Relaxed point defects in Mg4Ir7Si6 (Im-3m)

Each is one defect in a periodic cell, named by the atoms that it adds and removes. Nearby atoms may have rearranged, and its site needn't be the most stable one. Unless it was free, the lattice is the bulk crystal's, which may come from another functional.

One Mg vacancy (Ir28Mg15Si24), relaxed in r2SCAN:
67
Lattice="-7.9553 -7.9553 0 -7.9553 0 7.9553 15.9107 15.9107 -15.9107" pbc="T T T"
Si 11.866 11.866 -14.406
Mg 13.922 13.922 -13.922
Si 8.022 8.022 -13.438
Si 9.46 11.866 -12
Ir 3.985 3.985 -11.925
Si 3.979 6.478 -11.932
Ir 5.974 7.948 -11.934
Ir 7.951 9.944 -11.929
Si 7.958 7.958 -10.453
Ir 7.956 11.941 -9.952
Mg 1.994 1.994 -9.947
Mg 5.966 5.966 -9.944
Ir 3.977 7.948 -9.936
Mg 5.966 9.944 -9.944
Mg 9.944 13.922 -9.944
Si 3.979 3.979 -9.433
Si 0.001 2.503 -7.954
Ir 1.989 3.98 -7.958
Ir 3.977 5.974 -7.963
Si 5.458 7.958 -7.953
Ir 7.951 7.951 -7.959
Ir 3.982 9.944 -7.959
Ir 5.959 11.941 -7.954
Si 7.954 13.411 -7.957
Si 2.473 8.022 -7.888
Si 3.976 3.976 -6.481
Mg -1.992 1.994 -5.961
Mg 1.989 1.989 -5.966
Ir -0.003 3.98 -5.966
Mg 1.984 5.97 -5.972
Mg 5.966 5.966 -5.966
Ir 3.982 7.951 -5.966
Si 0.001 0.001 -5.452
Ir -3.974 -3.974 -3.974
Ir -1.997 0.001 -3.97
Ir -0.003 1.989 -3.975
Si -1.478 3.979 -3.976
Si 1.475 3.976 -3.979
Ir -0.008 5.974 -3.979
Si 3.975 6.475 -3.98
Ir 1.989 7.951 -3.974
Si 3.911 9.46 -4.045
Si -0.001 -0.001 -2.5
Mg -1.989 -1.989 -1.989
Ir -3.97 0.001 -1.997
Mg -1.989 1.989 -1.989
Mg 1.984 1.984 -1.986
Ir -0.008 3.977 -1.981
Mg 1.989 5.966 -1.989
Si -3.98 -3.98 -1.48
Ir -5.966 -3.974 -0.004
Si -7.953 -2.497 0.002
Ir -3.97 -1.997 0.001
Si -5.452 0.001 0.001
Si -2.5 -0.001 -0.001
Ir -0.008 -0.008 -0.008
Ir -3.975 1.989 -0.003
Ir -1.981 3.977 -0.008
Si -7.888 -5.483 0.067
Ir -7.959 -3.974 1.989
Mg -5.961 -1.992 1.994
Ir -3.975 -0.003 1.989
Mg -1.986 1.984 1.984
Si -9.436 -3.98 3.975
Ir -7.954 -1.997 3.985
Ir -5.966 -0.003 3.98
Si -3.979 1.475 3.976
